Relaxed structures from a DFT study of the gas-phase ligand exchange MoF6 + Al(N(CH3)2)3 → Mo(N(CH3)2)F5 + Al(N(CH3)2)2F

They can include metastable forms and fragments. Learned potentials proposed many of the starting structures.

A free molecule (2 C, 5 F, 6 H, 1 Mo and 1 N atoms, singlet), relaxed in ωB97X-D3(BJ):
15
pbc="F F F"
Mo -0.429 1.388 -0.417
C -0.218 -1.545 -0.662
H -0.709 -2.286 -0.01
H 0.714 -1.981 -1.061
H -0.885 -1.3 -1.496
N 0.1 -0.352 0.111
C 0.879 -0.612 1.313
H 1.131 0.325 1.822
H 0.295 -1.25 1.997
H 1.809 -1.138 1.041
F 1.247 2.048 -0.015
F 0.045 1.025 -2.163
F -0.942 3.099 -0.946
F -2.121 0.782 -0.831
F -0.916 1.797 1.315

A free molecule (1 Al, 4 C, 1 F, 12 H and 2 N atoms, singlet), relaxed in ωB97X-D3(BJ):
20
pbc="F F F"
Al -0.39 0.568 -0.657
C -2.926 -0.301 0.19
H -3.338 -0.113 1.201
H -3.445 -1.19 -0.218
H -3.186 0.558 -0.447
N -1.486 -0.497 0.226
C -1.102 -1.644 1.024
H -1.367 -1.515 2.092
H -0.018 -1.823 0.965
H -1.606 -2.565 0.671
C 2.199 1.35 -1.423
H 2.954 0.662 -1.85
H 1.592 1.744 -2.253
H 2.746 2.202 -0.975
N 1.358 0.684 -0.443
C 2.113 0.181 0.687
H 2.695 0.99 1.171
H 1.446 -0.243 1.452
H 2.833 -0.607 0.39
F -1.072 1.559 -1.804

The products' complex (1 Al, 6 C, 6 F, 18 H, 1 Mo and 3 N atoms, singlet), relaxed in ωB97X-D3(BJ):
35
pbc="F F F"
Mo -0.939 -1.624 -2.094
F -1.215 -2.3 -3.771
F -0.437 1.606 -0.47
F -1.625 -3.178 -1.348
F -2.505 -0.702 -2.215
F -0.984 -0.989 -0.202
F 0.693 -2.349 -1.699
Al -0.279 0.466 0.779
C -2.787 0.927 2.025
H -3.047 1.095 0.967
H -3.085 1.837 2.584
H -3.422 0.095 2.395
N -1.377 0.641 2.167
C -0.978 0.421 3.539
H -1.509 -0.439 3.998
H 0.103 0.215 3.599
H -1.184 1.305 4.177
C 1.779 -1.319 1.595
H 0.905 -1.991 1.62
H 2.147 -1.215 2.637
H 2.575 -1.84 1.023
N 1.431 -0.047 0.997
C 2.543 0.875 0.954
H 3.391 0.478 0.356
H 2.237 1.832 0.498
H 2.949 1.103 1.962
C -0.52 0.917 -3.448
H -0.679 1.781 -2.784
H 0.18 1.179 -4.255
H -1.473 0.593 -3.88
N 0.097 -0.147 -2.637
C 1.497 0.138 -2.321
H 1.756 -0.306 -1.353
H 1.636 1.225 -2.267
H 2.124 -0.285 -3.124

The products' complex (1 Al, 6 C, 6 F, 18 H, 1 Mo and 3 N atoms, singlet), relaxed in ωB97X-V:
35
pbc="F F F"
Mo -0.944 -1.631 -2.067
F -1.25 -2.308 -3.736
F -0.475 1.614 -0.454
F -1.676 -3.157 -1.316
F -2.478 -0.659 -2.19
F -0.978 -0.987 -0.184
F 0.658 -2.409 -1.658
Al -0.294 0.486 0.802
C -2.814 0.96 2.028
H -3.059 1.155 0.969
H -3.108 1.862 2.603
H -3.465 0.128 2.372
N -1.408 0.653 2.183
C -1.038 0.404 3.56
H -1.591 -0.456 3.994
H 0.04 0.182 3.639
H -1.245 1.281 4.209
C 1.807 -1.291 1.566
H 0.937 -1.966 1.638
H 2.244 -1.205 2.584
H 2.565 -1.801 0.934
N 1.422 -0.007 1.017
C 2.538 0.907 0.909
H 3.338 0.514 0.241
H 2.212 1.878 0.498
H 3.02 1.109 1.889
C -0.474 0.882 -3.422
H -0.689 1.716 -2.732
H 0.248 1.201 -4.19
H -1.398 0.549 -3.909
N 0.143 -0.196 -2.626
C 1.546 0.085 -2.337
H 1.937 -0.616 -1.592
H 1.615 1.11 -1.941
H 2.115 0.014 -3.28

An intermediate (1 Al, 6 C, 6 F, 18 H, 1 Mo and 3 N atoms, singlet), relaxed in ωB97X-D3(BJ):
35
pbc="F F F"
Mo -2.865 -0.141 0.301
F -4.325 -0.859 1.155
F -2.041 -0.59 1.864
F -3.352 -1.554 -0.781
F -2.888 0.743 -1.307
F -3.676 1.399 0.868
F -1.322 1.361 0.578
Al 0.216 0.571 0.191
C 0.743 0.338 3
H 0.464 -0.582 3.556
H 1.564 0.822 3.566
H -0.125 1.014 3.032
N 1.128 0.055 1.634
C 2.278 -0.816 1.549
H 3.178 -0.374 2.024
H 2.54 -1.028 0.498
H 2.102 -1.794 2.046
C -0.905 -1.088 -1.893
H -1.559 -1.913 -2.21
H -1.19 -0.176 -2.421
H 0.136 -1.325 -2.161
N -0.968 -0.899 -0.426
C -0.639 -2.197 0.209
H -0.51 -2.081 1.288
H 0.313 -2.555 -0.211
H -1.416 -2.947 -0.009
C 2.482 1.601 -1.185
H 2.736 2.679 -1.24
H 2.957 1.2 -0.278
H 2.956 1.113 -2.062
N 1.049 1.393 -1.152
C 0.376 2.018 -2.272
H 0.647 3.089 -2.356
H 0.633 1.543 -3.242
H -0.718 1.977 -2.153
